Relaxed structures: Fm-3m Pd(111) on P3221 SiO2(01-11)

5 cells of Pd(111) on 1 of SiO2(01-11), with [1-21] along [2-1-10]; the film is strained by +2.1% and −0.7% in the plane and −0.5% along its normal. The learned potential PET-MAD placed the film on the substrate, for up to three pairs of terminations. DFT then relaxed up to 6 Å on each side of the interface, with the rest of the substrate held and the rest of the film rigid, and the same atoms of each slab alone.

The interface (O36Pd30Si18), relaxed in r2SCAN+rVV10:
84
Lattice="4.874 0 0 2.437 6.8404 0 0 0 44.8" pbc="T T F"
O 3.545 5.478 6.532
O 1.808 3.472 7.331
Si 2.731 4.816 7.646
O 4.761 1.616 7.796
Si 1.31 2.265 8.216
O 2.303 0.99 8.345
O 6.52 5.864 8.435
Si 3.807 0.562 8.501
O 3.58 4.306 9.004
O 1.1 2.708 9.777
O 4.152 0.84 10.447
Si 3.594 4.703 10.535
O 4.586 5.973 10.819
Si 5.047 2.236 10.969
O 2.179 5.136 11.17
O 4.017 3.386 11.398
Si 6.034 6.329 11.389
O 1.107 1.922 12.225
O 5.981 6.646 12.965
Si 1.132 2.183 13.82
O 4.112 5.115 13.969
O 2.092 3.445 14.141
Si 5.047 6.402 14.256
O 4.529 2.519 14.371
O 1.675 0.849 14.543
Si 3.569 3.78 14.691
O 5.981 6.158 15.546
O 3.544 4.042 16.287
Si 6.006 6.419 17.142
O 1.675 2.51 17.29
O 4.529 0.84 17.462
Si 2.61 3.797 17.577
O 4.529 6.755 17.692
O 6.549 5.085 17.864
Si 1.132 1.176 18.013
O 3.544 3.553 18.868
O 1.107 1.437 19.608
Si 3.577 3.822 20.469
O 6.563 6.749 20.657
O 4.537 5.084 20.78
Si 5.063 1.2 20.917
O 2.095 4.152 21.002
O 4.128 2.491 21.187
Si 6.01 5.405 21.365
O 1.167 0.981 22.174
O 5.985 5.614 22.958
Si 1.201 1.25 23.769
O 2.166 2.51 24.086
O 4.175 4.155 24.192
O 4.581 1.555 24.298
Si 5.135 5.454 24.327
O 4.17 6.753 24.492
Si 3.606 2.765 24.819
O 6.146 5.378 25.588
Pd 3.363 2.67 27.073
Pd 0.926 1.286 27.171
Pd 5.777 3.98 27.156
Pd 3.38 5.389 27.232
Pd 5.793 6.787 27.172
Pd 2.58 1.285 29.346
Pd 5.005 2.684 29.352
Pd 2.551 4.023 29.41
Pd 4.988 5.405 29.426
Pd 2.559 6.78 29.428
Pd 4.146 1.344 31.593
Pd 1.713 2.693 31.599
Pd 4.155 4.06 31.612
Pd 6.589 5.438 31.624
Pd 4.155 6.81 31.63
Pd 0.885 1.363 33.824
Pd 3.322 2.731 33.824
Pd 5.759 4.099 33.824
Pd 3.322 5.467 33.824
Pd 5.759 6.835 33.824
Pd 2.498 1.36 36.036
Pd 4.934 2.728 36.036
Pd 2.497 4.096 36.036
Pd 4.934 5.464 36.036
Pd 2.497 6.832 36.036
Pd 4.112 1.362 38.275
Pd 1.675 2.73 38.275
Pd 4.112 4.098 38.275
Pd 6.549 5.467 38.275
Pd 4.112 6.835 38.275

The strained slab of Fm-3m Pd(111) alone (Pd30), relaxed in r2SCAN+rVV10:
30
Lattice="4.874 0 0 2.437 6.8404 0 0 0 25.6" pbc="T T F"
Pd 0.961 1.253 7.261
Pd 3.397 2.621 7.261
Pd 5.833 3.989 7.261
Pd 3.397 5.357 7.26
Pd 5.835 6.726 7.261
Pd 2.546 1.265 9.491
Pd 4.982 2.633 9.491
Pd 2.545 4.001 9.49
Pd 4.981 5.369 9.491
Pd 2.545 6.737 9.491
Pd 4.133 1.285 11.697
Pd 1.696 2.653 11.698
Pd 4.133 4.021 11.697
Pd 6.569 5.389 11.697
Pd 4.133 6.757 11.698
Pd 0.868 1.291 13.904
Pd 3.305 2.659 13.904
Pd 5.742 4.027 13.904
Pd 3.305 5.395 13.904
Pd 5.742 6.763 13.904
Pd 2.48 1.288 16.116
Pd 4.917 2.656 16.116
Pd 2.48 4.024 16.116
Pd 4.917 5.392 16.116
Pd 2.48 6.76 16.116
Pd 4.095 1.29 18.356
Pd 1.658 2.659 18.356
Pd 4.095 4.027 18.356
Pd 6.532 5.395 18.356
Pd 4.095 6.763 18.356
